Relaxed point defects in InSe (P63/mmc)

Each is one defect in a periodic cell, named by the atoms that it adds and removes. Nearby atoms may have rearranged, and its site needn't be the most stable one. Unless it was free, the lattice is the bulk crystal's, which may come from another functional.

One In vacancy (In35Se36), relaxed in r2SCAN:
71
Lattice="-12.1303 0 0 6.0651 -10.5051 0 0 0 17.4349" pbc="T T T"
Se 1.895 -5.776 1.644
Se -4.181 -2.27 1.647
Se -0.289 -9.285 1.743
Se 3.978 -9.268 1.707
Se -2.099 -5.862 1.744
Se -6.171 -5.834 1.711
Se -0.026 -2.274 1.749
Se -8.293 -2.135 1.75
In 1.931 -8.18 2.774
In -8.138 -4.61 2.782
In -4.2 -4.641 2.824
In -2.138 -1.064 2.821
Se -4.707 -8.968 2.943
In -0.083 -4.637 2.969
In -6.174 -1.119 2.954
In -2.141 -8.069 3.21
In -10.269 -1.134 3.219
In -5.673 -8.408 5.39
In 2.067 -8.177 5.575
In -8.07 -4.73 5.582
In -3.937 -4.673 5.616
In -1.98 -1.286 5.613
In 0.027 -4.699 5.778
In -6.031 -1.203 5.765
In -1.845 -8.188 5.969
In -10.018 -1.335 5.978
Se 4.277 -9.325 6.579
Se -5.974 -6.069 6.593
Se 2.094 -5.895 6.942
Se -3.992 -2.38 6.968
Se -3.916 -9.424 7.095
Se 0.216 -9.399 7.078
Se -2.005 -5.796 7.086
Se -7.937 -2.513 7.082
Se -0.042 -2.392 7.088
Se -6.096 -8.135 10.44
Se -2.036 -8.14 10.441
Se -4.073 -4.64 10.448
Se -0.016 -4.642 10.447
Se -10.127 -1.145 10.442
Se -6.085 -1.138 10.448
Se -2.046 -1.129 10.447
Se 2.008 -8.14 10.456
Se -8.105 -4.646 10.455
In -4.071 -9.305 11.683
In -0.017 -9.307 11.704
In 4.028 -9.305 11.723
In -6.086 -5.812 11.722
In -2.045 -5.804 11.697
In 2.002 -5.806 11.716
In -8.107 -2.309 11.705
In -4.063 -2.305 11.705
In -0.025 -2.304 11.698
In -4.079 -9.3 14.482
In -0.026 -9.303 14.506
In 4.022 -9.303 14.529
In -6.092 -5.809 14.528
In -2.054 -5.799 14.5
In 1.994 -5.802 14.518
In -8.115 -2.303 14.507
In -4.067 -2.303 14.511
In -0.033 -2.298 14.501
Se -2.057 -8.138 15.747
Se -10.139 -1.126 15.749
Se -6.082 -8.143 15.779
Se 1.991 -8.138 15.77
Se -8.115 -4.632 15.772
Se -4.067 -4.635 15.769
Se -0.034 -4.631 15.757
Se -6.093 -1.133 15.758
Se -2.049 -1.137 15.77
